Relaxed crystal structures

ReO3 (P6322), relaxed in r2SCAN:
{"group": "P6_322", "cell": {"a": 4.842, "c": 4.451}, "sites": [["Re", "2c", "1/3", "2/3", 0.25], ["O", "6g", 0.3739, 0, 0]]}

TcO3 (P4/nmm), relaxed in r2SCAN:
{"group": "P4/nmm", "origin": 2, "cell": {"a": 5.257, "c": 3.784}, "sites": [["Tc", "2c", 0.25, 0.25, 0.0395], ["O", "2c", 0.25, 0.25, 0.5067], ["O", "4d", 0, 0, 0]]}

TaO3 (Pm-3m), relaxed in r2SCAN:
{"group": "Pm-3m", "cell": {"a": 3.927}, "sites": [["Ta", "1a", 0, 0, 0], ["O", "3d", 0.5, 0, 0]]}
